Relaxed crystal structures

GdInSe2 (R-3m), relaxed in r2SCAN:
{"group": "R-3m", "cell": {"a": 4.181, "c": 23.135}, "sites": [["Gd", "3a", 0, 0, 0], ["In", "3b", 0, 0, 0.5], ["Se", "6c", 0, 0, 0.2635]]}

Cu2Mn3TiS8 (R-3m), relaxed in r2SCAN:
{"group": "R-3m", "cell": {"a": 7.067, "c": 17.031}, "sites": [["Cu", "6c", 0, 0, 0.376], ["Mn", "9d", 0.5, 0, 0.5], ["Ti", "3a", 0, 0, 0], ["S", "6c", 0, 0, 0.244], ["S", "18h", 0.1586, 0.8414, 0.0859]]}

Mn4RhS8 (C2/m), relaxed in r2SCAN:
{"group": "C2/m", "cell": {"a": 11.089, "b": 6.833, "c": 7.898, "beta": 130.35}, "sites": [["Mn", "4g", 0, 0.2768, 0], ["Mn", "4i", 0.2747, 0, 0.5166], ["Rh", "2c", 0, 0, 0.5], ["S", "4i", 0.004, 0, 0.8081], ["S", "4i", 0.4604, 0, 0.1851], ["S", "8j", 0.2085, 0.2357, 0.666]]}

Mn4RhS8 (R3m), relaxed in r2SCAN:
{"group": "R3m", "cell": {"a": 6.987, "c": 17.318}, "sites": [["Rh", "3a", 0, 0, 0], ["Mn", "3a", 0, 0, 0.3771], ["Mn", "9b", 0.4937, 0.5063, 0.5045], ["S", "3a", 0, 0, 0.2418], ["S", "3a", 0, 0, 0.762], ["S", "9b", 0.1514, 0.8486, 0.0897], ["S", "9b", 0.8457, 0.1543, 0.9165]]}

MnPt2Se6 (C2/m), relaxed in r2SCAN:
{"group": "C2/m", "cell": {"a": 16.166, "b": 3.666, "c": 7.417, "beta": 104.76}, "sites": [["Mn", "2a", 0, 0, 0], ["Pt", "4i", 0.3345, 0, 0.6684], ["Se", "4i", 0.1593, 0, 0.0971], ["Se", "4i", 0.1743, 0, 0.566], ["Se", "4i", 0.4959, 0, 0.7677]]}

MnPt2Se6 (P-31m), relaxed in r2SCAN:
{"group": "P-31m", "cell": {"a": 6.34, "c": 6.019}, "sites": [["Mn", "1a", 0, 0, 0], ["Pt", "2c", "1/3", "2/3", 0], ["Se", "6k", 0.3311, 0, 0.2242]]}

PtSe2 (P-3m1), relaxed in r2SCAN:
{"group": "P-3m1", "cell": {"a": 3.717, "c": 5.83}, "sites": [["Pt", "1a", 0, 0, 0], ["Se", "2d", "1/3", "2/3", 0.2249]]}
